Relaxed structures: amorphous Ge31Sb7Se62

A learned potential made each cell by melting and quenching, and DFT then relaxed it at 0 K.

A cell of the glass, with its volume free (Ge30Sb6Se60), relaxed in r2SCAN+rVV10:
96
Lattice="14.2223 0 0 0 14.2223 0 0 0 14.2223" pbc="T T T"
Se 0.636 7.659 0.029
Se 7.144 1.655 0.448
Se 7.049 9.1 0.594
Se 12.545 3.832 0.742
Ge 11.043 5.91 0.661
Se 9.193 12.438 0.844
Ge 9.526 2.707 0.922
Se 5.461 12.816 1.444
Se 4.654 3.758 1.474
Se 3.203 9.926 1.909
Ge 5.577 10.499 1.861
Sb 7.134 5.896 2.062
Sb 10.81 14.044 2.321
Ge 6.276 2.412 2.558
Se 1.576 5.583 2.587
Sb 8.741 9.495 2.582
Se 1.858 13.62 2.83
Se 1.784 1.744 2.853
Se 12.157 11.937 3.098
Ge 3.801 5.149 3.217
Se 9.094 7.061 3.359
Se 14.15 8.963 3.439
Se 7.85 3.828 3.579
Se 5.189 6.983 3.581
Se 8.732 13.97 3.93
Se 6.626 10.2 3.97
Se 5.407 0.806 4.052
Ge 2.159 8.042 4.175
Se 12.376 5.47 4.272
Ge 3.383 1.917 4.617
Se 13.18 1.009 4.712
Ge 0.531 4.549 4.672
Ge 13.319 7.458 5.036
Ge 12.785 12.921 5.142
Se 3.942 11.594 5.181
Ge 2.097 13.018 5.153
Se 3.712 4.123 5.378
Ge 9.585 0.226 6.096
Se 1.07 6.659 6.126
Ge 2.866 9.567 6.15
Se 0.328 11.875 6.271
Se 10.227 2.475 6.443
Se 2.519 0.737 6.464
Se 7.58 5.698 6.476
Se 12.156 8.956 6.509
Ge 12.475 1.866 6.838
Se 11.104 12.766 6.819
Se 4.95 8.439 6.889
Se 5.732 2.474 7.347
Se 13.596 3.86 7.502
Se 8.05 13.718 7.751
Sb 8.408 7.703 7.879
Ge 6.837 4.342 8.236
Se 1.994 10.1 8.36
Se 5.76 11.561 8.438
Ge 12.065 7.954 8.647
Se 12.924 0.566 8.812
Se 10.418 6.296 8.782
Ge 7.164 1.384 8.874
Sb 4.345 9.418 9.219
Se 3.329 6.458 9.332
Ge 13.885 2.621 9.502
Se 14.077 6.893 9.451
Se 8.398 3.249 9.695
Ge 5.572 5.716 9.797
Sb 9.482 10.969 9.809
Se 11.976 10.017 9.904
Se 7.058 7.565 10.13
Se 2.61 13.267 10.127
Ge 4.982 12.859 10.182
Se 1.843 2.954 10.34
Se 6.174 0.585 10.842
Se 12.173 3.713 10.933
Se 10.394 12.982 11.187
Ge 13.271 5.834 11.429
Ge 3.27 6.247 11.72
Se 5.075 4.694 11.906
Se 8.596 10.003 12.051
Ge 13.114 9.097 12.222
Se 5.004 11.614 12.242
Se 11.518 7.05 12.406
Ge 2.909 12.702 12.405
Ge 1.609 2 12.555
Se 13.817 0.73 12.698
Ge 1.123 5.751 12.814
Se 4.24 8.156 12.801
Se 10.168 1.404 13.026
Ge 10.178 11.491 13.041
Ge 12.219 2.441 13.115
Se 1.25 11.147 13.123
Se 3.233 0.558 13.571
Se 9.045 4.843 13.946
Ge 7.047 13.404 13.881
Ge 2.487 9.226 13.96
Se 11.997 10.436 14.034
Se 1.683 3.808 14.105

A cell of the glass, with its volume free (Ge31Sb8Se62), relaxed in r2SCAN+rVV10:
101
Lattice="14.4211 0 0 0 14.4211 0 0 0 14.4211" pbc="T T T"
Se 8.308 14.297 0.154
Sb 5.012 8.027 0.316
Se 0.873 11.178 0.813
Se 4.823 2.263 0.874
Se 12.38 13.666 0.925
Ge 6.86 12.504 0.952
Se 3.899 5.801 1.125
Ge 12.448 1.651 1.237
Sb 9.83 6.222 1.201
Ge 0.343 13.448 1.247
Se 7.8 7.825 1.401
Se 4.683 13.138 1.466
Se 10.422 2.64 1.762
Se 1.418 3.357 2.079
Ge 5.316 4.249 2.152
Se 1.08 7.596 2.257
Se 4.675 9.423 2.5
Se 7.915 11.402 2.813
Se 7.608 4.416 2.88
Se 12.227 10.184 2.902
Ge 4.806 0.699 2.956
Ge 14.196 1.887 2.961
Se 7.369 0.911 3.086
Se 0.667 14.146 3.496
Ge 2.733 8.69 3.595
Ge 14.159 8.998 3.617
Ge 8.284 13.389 4.043
Se 10.567 13.963 4.02
Ge 9.816 1.911 4.097
Se 4.409 3.793 4.311
Se 1.406 10.543 4.34
Se 9.261 8.55 4.587
Se 12.936 2.99 4.657
Ge 11.502 9.261 4.987
Ge 6.583 4.336 5.06
Se 13.127 7.577 5.23
Se 3.822 13.398 5.427
Se 2.95 7.283 5.496
Se 6.527 6.623 5.814
Se 5.724 10.166 5.751
Se 2.078 2.276 6.172
Se 7.666 13.452 6.344
Ge 8.749 7.204 6.512
Ge 14.193 2.644 6.67
Se 10.393 5.556 6.748
Se 11.51 10.825 6.75
Se 7.244 3.059 6.894
Sb 8.873 10.649 6.875
Ge 2.377 0.066 6.958
Se 0.327 13.292 7.065
Sb 5.358 12.297 7.212
Sb 4.291 8.601 7.303
Se 11.172 0.011 7.485
Ge 13.443 0.666 7.917
Se 14.167 4.683 7.854
Se 2.717 10.675 7.876
Ge 6.084 4.826 8.285
Se 8.548 8.498 8.438
Se 13.673 8.832 8.569
Ge 10.012 5.117 9.076
Se 3.066 14.068 9.211
Se 11.004 2.996 9.283
Se 7.084 0.378 9.386
Se 9.109 11.627 9.49
Ge 10.793 13.347 9.546
Se 4.335 3.192 9.756
Se 12.854 12.183 9.942
Se 7.867 5.2 9.983
Ge 4.895 0.922 10.057
Se 14.123 1.253 10.103
Sb 13.317 3.75 10.152
Se 1.907 6.532 10.19
Ge 11.981 9.704 10.235
Ge 2.618 10.237 10.229
Ge 0.78 8.625 10.284
Se 11.331 6.56 10.478
Se 4.712 9.236 10.736
Sb 6.914 12.665 10.976
Se 10.208 0.473 11.3
Se 2.063 12.064 11.613
Ge 3.55 7.362 11.701
Se 5.357 5.888 12.024
Se 8.237 8.476 11.974
Ge 4.417 3.647 12.211
Se 13.79 9.132 12.216
Se 4.94 0.126 12.342
Ge 9.886 6.87 12.375
Se 1.978 3.818 12.526
Sb 12.723 13.269 12.482
Ge 9.034 13.22 12.569
Ge 0.173 11.339 12.921
Se 10.747 11.577 13.023
Ge 6.319 2.105 13.221
Se 9.152 4.883 13.467
Se 2.494 8.127 13.647
Se 13.199 2.796 13.728
Se 6.516 10.865 13.717
Se 1.672 0.201 14.06
Se 11.331 7.73 14.073
Ge 8.742 9.565 14.175
Ge 1.088 2.515 14.28

A cell of the glass, with its volume free (Ge31Sb6Se61), relaxed in r2SCAN+rVV10:
98
Lattice="14.2679 0 0 0 14.2679 0 0 0 14.2679" pbc="T T T"
Se 11.698 0.137 0.25
Ge 14.05 3.662 0.22
Se 0.773 5.84 0.341
Ge 3.159 4.594 0.386
Ge 6.681 13.71 0.371
Se 2.211 12.583 0.471
Ge 11.055 2.641 0.605
Se 4.994 1.068 0.7
Se 10.577 6.055 0.947
Ge 4.022 11.051 0.973
Ge 8.659 4.682 1.403
Ge 9.268 11.617 1.559
Sb 3.12 8.499 1.659
Ge 3.5 13.927 1.967
Se 8.354 13.732 2.106
Se 12.947 3.091 2.177
Se 7.698 10.003 2.335
Se 11.518 11.301 2.28
Se 6.779 5.607 2.525
Se 3.135 4.924 2.781
Se 9.126 2.898 2.883
Se 4.71 12.158 2.985
Se 2.233 0.913 3.496
Se 1.487 9.678 3.458
Se 4.886 8.345 3.559
Ge 7.192 3.785 4.007
Se 10.092 8.14 4.146
Se 5.729 2.017 4.29
Se 13.184 6.884 4.337
Ge 3.416 3.083 4.414
Ge 8.526 9.855 4.583
Ge 11.513 11.929 4.557
Se 12.285 14.201 4.657
Ge 2.976 8.645 4.93
Se 0.346 3.511 5.382
Se 9.373 11.863 5.533
Ge 11.888 8.421 5.629
Se 13.034 10.535 5.708
Sb 1.516 12.995 5.715
Se 5.773 12.956 5.728
Ge 0.305 5.872 5.906
Se 2.571 6.548 6.034
Se 6.797 9.297 6.045
Se 8.615 0.96 6.143
Se 7.714 4.852 6.141
Se 11.283 3.152 6.162
Ge 3.8 11.977 6.733
Se 2.481 0.84 6.881
Sb 11.434 0.708 6.987
Se 3.461 9.62 7.029
Ge 9.069 3.172 7.068
Ge 6.87 14.155 7.43
Ge 9.001 7.369 7.538
Ge 0.625 3.559 7.731
Se 11.425 7.883 7.84
Se 2.997 3.621 8.099
Se 0.285 12.458 8.146
Se 13.828 5.613 8.191
Ge 6.561 10.248 8.405
Ge 1.25 0.223 8.802
Se 5.756 1.401 8.835
Se 13.668 1.786 8.831
Se 3.876 12.105 9.131
Se 7.757 12.604 9.064
Se 9.157 3.223 9.409
Ge 9.097 5.662 9.495
Se 8.618 9.136 9.517
Se 13.782 9.026 9.887
Se 3.307 6.853 10.003
Ge 2.95 4.561 10.268
Sb 5.592 13.614 10.4
Se 6.867 5.844 10.46
Sb 1.139 10.716 10.907
Se 2.245 0.086 10.991
Se 10.942 0.055 10.954
Se 0.83 4.01 11.162
Se 10.776 6.244 11.153
Ge 7.216 8.057 11.156
Se 5.271 9.439 11.266
Se 4.324 3.233 11.704
Sb 11.97 9.83 11.659
Ge 2.151 2.239 12.056
Ge 3.805 7.755 12.159
Ge 12.967 0.713 12.339
Ge 0.064 7.051 12.353
Se 13.621 11.749 12.446
Se 7.848 0.529 12.844
Se 12.382 3.373 12.793
Se 1.852 8.934 12.945
Ge 9.975 13.727 12.985
Ge 9.466 6.174 13.115
Se 8.203 8.182 13.297
Se 8.123 4.227 13.385
Se 9.608 11.391 13.434
Se 12.623 8.301 13.63
Se 5.921 11.619 13.774
Se 4.774 6.635 13.945
Se 1.395 1.858 14.261

A cell of the glass, with its volume free (Ge31Sb8Se63), relaxed in r2SCAN+rVV10:
102
Lattice="14.5819 0 0 0 14.5819 0 0 0 14.5819" pbc="T T T"
Se 7.697 0.106 0.23
Se 2.146 9.741 0.242
Se 13.441 11.519 0.342
Se 2.469 2.494 0.437
Ge 11.826 4.395 0.353
Sb 9.647 7.42 0.397
Ge 0.228 1.721 0.47
Ge 6.549 5.762 0.841
Ge 11.197 11.024 0.892
Ge 8.505 12.526 0.853
Se 1.607 6.267 1.542
Sb 13.659 7.217 1.505
Se 13.531 3.34 1.763
Se 6.747 11.215 1.79
Se 10.412 5.43 1.946
Se 5.81 3.825 1.993
Se 7.588 7.537 2.01
Se 14.503 14.485 1.986
Se 11.059 8.968 2.064
Ge 2.219 8.377 2.31
Se 10.391 12.753 2.304
Sb 5.235 13.285 2.322
Se 2.857 12.14 2.629
Ge 12.531 1.213 3.03
Se 9.39 2.54 3.501
Se 4.212 8.742 3.503
Se 0.38 9.364 3.468
Ge 2.064 14.466 3.594
Ge 7.203 3.393 3.874
Se 5.939 1.507 4.56
Ge 3.372 10.761 4.587
Se 3.443 4.625 4.83
Se 13.787 1.891 4.998
Se 8.63 13.79 5.087
Se 14.473 5.649 5.182
Se 7.449 5.215 5.323
Se 5.372 11.87 5.34
Se 0.745 13.313 5.27
Ge 9.69 1.323 5.544
Ge 14.55 7.979 5.501
Se 12.405 8.956 5.764
Se 12.158 12.725 5.895
Ge 5.266 5.113 6.219
Ge 1.452 11.108 6.213
Ge 11.895 2.204 6.349
Se 3.043 0.546 6.4
Se 9.192 10.156 6.4
Ge 9.907 12.413 6.508
Ge 5.219 1.516 6.826
Se 11.192 4.404 6.775
Sb 1.879 5.332 6.867
Se 4.729 7.275 6.996
Ge 4.232 13.128 7.064
Se 1.43 8.498 7.192
Sb 13.378 10.833 7.245
Se 8.56 2.091 7.548
Se 0.898 3.03 7.707
Se 5.319 3.56 8.077
Se 6.03 14.263 8.15
Se 2.826 11.64 8.193
Ge 12.956 5.205 8.298
Se 8.434 7.084 8.349
Se 12.333 1.065 8.404
Ge 8.556 9.441 8.602
Se 11.738 7.266 8.768
Se 9.41 13.029 8.814
Ge 10.057 0.82 8.872
Ge 6.165 7.558 8.851
Se 6.269 9.924 9.087
Sb 2.672 2.022 9.272
Ge 11.408 11.41 9.34
Se 0.853 0.152 9.79
Se 5.171 6.131 10.485
Se 9.907 9.916 10.478
Se 9.113 4.807 10.56
Se 12.645 4.095 10.774
Sb 0.273 11.3 10.831
Ge 11.168 6.368 10.959
Se 9.736 1.007 11.174
Se 12.544 12.369 11.257
Se 2.335 3.604 11.367
Se 3.557 9.599 11.379
Ge 10.561 3.252 11.48
Se 6.488 12.298 11.874
Ge 1.203 0.154 12.099
Se 14.389 8.928 12.115
Se 5.261 1.546 12.235
Ge 6.221 6.72 12.521
Se 7.303 8.802 12.563
Ge 2.937 1.812 12.771
Ge 2.312 8.024 12.799
Se 1.533 12.485 12.769
Se 13.816 1.191 13
Sb 5.26 10.364 13.196
Ge 5.894 14.091 13.316
Se 7.829 5.183 13.465
Se 9.58 11.254 13.726
Se 12.991 6.07 13.772
Se 10.605 2.728 13.866
Se 4.547 6.449 14.216
Ge 14.328 9.368 14.507
Se 4.046 13.402 14.566

A cell of the glass, with its volume free (Ge31Sb6Se61), relaxed in r2SCAN+rVV10:
98
Lattice="14.3621 0 0 0 14.3621 0 0 0 14.3621" pbc="T T T"
Se 4.298 13.395 0.033
Se 4.373 9.416 0.087
Se 8.299 4.496 0.206
Ge 12.059 5.781 0.371
Se 0.279 1.961 0.714
Ge 2.154 3.447 0.932
Se 4.08 2.096 0.98
Se 12.556 9.568 0.951
Ge 7.511 12.831 1
Ge 10.925 7.834 1.153
Se 9.954 12.342 1.231
Se 1.152 7.676 1.281
Se 10.877 2.179 1.642
Sb 1.245 12.641 1.95
Ge 13.079 2.864 2.251
Se 13.341 5.227 2.308
Se 13.111 13.461 2.267
Ge 5.062 10.014 2.402
Se 7.406 9.869 2.512
Se 2.25 4.469 3.067
Se 10.067 7.673 3.309
Se 4.197 12.061 3.252
Se 6.143 4.098 3.435
Se 0.659 10.532 3.357
Sb 4.042 2.623 3.562
Se 3.924 8.513 3.82
Ge 12.466 7.61 4.175
Ge 13.815 0 4.326
Se 7.38 0.373 4.331
Ge 2.751 10.505 4.435
Ge 9.822 0.889 4.63
Se 13.219 2.298 4.566
Sb 7.227 11.105 4.843
Se 1.775 14.155 4.794
Se 9.762 11.764 4.909
Ge 7.208 2.652 4.96
Se 9.412 3.314 5.123
Se 0.917 7.314 5.613
Se 11.663 5.757 5.72
Se 7.526 8.798 6.001
Se 12.366 9.422 5.96
Se 12.903 13.067 6.112
Se 4.602 6.279 6.276
Se 1.893 3.705 6.551
Se 2.591 10.891 6.722
Se 5.921 2.43 6.981
Ge 2.361 6.029 6.977
Ge 1.18 13.001 6.961
Ge 10.757 7.791 7.051
Ge 9.579 12.399 7.174
Se 9.789 0.456 7.356
Sb 12.368 1.003 7.62
Ge 5.536 4.644 7.715
Ge 13.148 5.22 7.702
Sb 0.086 8.616 7.75
Se 7.337 12.112 8.077
Ge 7.28 9.706 8.154
Se 7.59 5.7 8.285
Se 11.132 3.587 8.531
Se 2.487 0.729 8.696
Se 11.045 11.325 8.659
Ge 2.446 3.144 8.762
Se 12.459 7.302 8.972
Se 1.741 6.758 9.096
Se 5.267 8.921 9.186
Se 4.285 4.314 9.709
Se 8.827 8.67 9.687
Ge 6.868 7.304 9.875
Se 13.031 14.217 9.864
Se 0.571 3.41 10.215
Ge 0.696 1.043 10.252
Ge 10.257 3.784 10.678
Sb 9.453 11.691 10.771
Se 7.962 3.165 10.909
Se 9.184 14.323 10.884
Se 4.009 11.876 11.12
Se 4.947 1.44 11.49
Se 10.116 6.029 11.509
Se 6.226 6.573 12.038
Se 1.91 8.295 12.114
Ge 6.817 14.087 12.108
Se 11.646 11.448 12.166
Ge 3.591 14.052 12.16
Ge 8.055 5.094 12.294
Se 1.262 0.151 12.379
Se 11.365 2.549 12.436
Se 13.326 5.985 12.727
Ge 5.017 11.481 13.216
Ge 10.171 0.106 13.302
Se 2.704 4.797 13.421
Se 7.345 11.238 13.357
Ge 1.112 6.529 13.54
Se 0.871 11.481 13.925
Se 9.338 8.668 13.95
Se 7.881 0.768 14.144
Ge 1.868 9.406 14.199
Ge 10.744 10.599 14.195
Ge 10.59 3.842 14.335

A cell of the glass, with its volume free (Ge31Sb8Se63), relaxed in r2SCAN+rVV10:
102
Lattice="14.6375 0 0 0 14.6375 0 0 0 14.6375" pbc="T T T"
Sb 0.777 12.424 0.148
Se 5.993 12.725 0.068
Se 7.647 1.737 0.249
Se 14.038 1.803 0.268
Se 12.213 6.891 0.355
Ge 10.426 9.991 0.484
Ge 9.944 6.526 0.861
Se 9.685 12.144 1.07
Ge 11.841 13.146 1.115
Ge 1.518 5.426 1.533
Se 8.743 8.59 1.544
Se 14.557 9.691 1.508
Ge 12.423 8.945 1.584
Se 11.02 0.696 1.718
Se 6.159 6.632 1.976
Se 3.368 4.012 2.15
Ge 5.373 13.267 2.217
Se 9.839 4.896 2.541
Se 2.406 7.466 2.498
Se 4.645 0.844 2.86
Se 14.332 4.658 2.887
Se 3.298 12.175 2.886
Se 13.179 12.62 3.01
Ge 4.173 6.033 3.15
Ge 7.769 5.651 3.416
Se 7.05 12.713 3.81
Se 11.885 8.571 3.921
Sb 12.218 0.21 3.967
Sb 8.23 0.424 3.992
Sb 9.436 9.338 4.044
Ge 3.197 14.146 4.213
Se 6.672 3.755 4.29
Se 1.129 0.69 4.39
Sb 1.207 4.224 4.896
Se 2.755 9.638 5.108
Se 10.133 13.622 5.126
Se 10.31 2.753 5.224
Se 8.26 7.234 5.158
Se 4.454 5.985 5.546
Ge 4.89 10.819 5.661
Se 0.551 6.724 5.849
Ge 8.189 3.288 6.076
Se 13.827 3.167 6.163
Ge 2.833 7.585 6.214
Se 4.354 13.494 6.244
Se 7.426 1.014 6.548
Ge 0.335 1.168 6.644
Se 8.4 10.89 6.582
Se 11.672 5.933 6.699
Se 12.108 11.285 6.793
Ge 10.041 0.81 7.029
Se 1.141 12.096 7.056
Ge 6.918 9.044 7.43
Se 13.051 0.127 7.588
Ge 9.499 6.656 7.762
Se 7.978 4.633 7.947
Ge 2.7 13.63 8.04
Se 4.882 10.365 8.149
Ge 10.144 11.41 8.149
Ge 13.686 12.511 8.118
Se 2.055 1.272 8.234
Ge 0.552 6.927 8.332
Se 13.878 8.836 8.49
Se 2.878 7.342 8.609
Ge 12.265 5.049 8.773
Ge 5.974 12.524 8.92
Se 9.766 13.442 9.244
Se 11.531 2.838 9.348
Se 14.537 5.001 9.49
Ge 7.869 9.402 9.69
Se 10.257 9.7 9.753
Se 3.764 13.168 10.043
Se 10.761 6.266 10.248
Sb 0.886 10.054 10.236
Se 13.736 12.05 10.411
Se 7.449 7.329 10.77
Se 6.844 11.226 10.967
Ge 10.425 4.039 11.081
Se 14.296 1.732 11.326
Se 8.221 3.297 11.297
Ge 9.001 12.507 11.545
Se 7.31 14.512 11.699
Se 0.074 8.253 11.876
Sb 4.258 8.17 12.102
Ge 2.355 4.923 12.16
Se 10.832 0.443 12.663
Ge 8.682 1.508 12.819
Se 4.524 5.748 12.936
Se 9.885 9.354 12.89
Ge 12.648 2 12.994
Ge 7.884 7.994 13.001
Se 2.148 11.072 13.025
Se 11.641 4.128 13.121
Ge 1.113 1.537 13.232
Se 3.063 2.811 13.19
Se 2.235 14.152 13.443
Ge 5.725 0.406 13.744
Se 12.956 12.628 13.74
Se 8.463 5.826 13.821
Sb 1.836 8.58 13.787
Se 5.953 9.065 13.889
Se 0.666 5.607 14.023
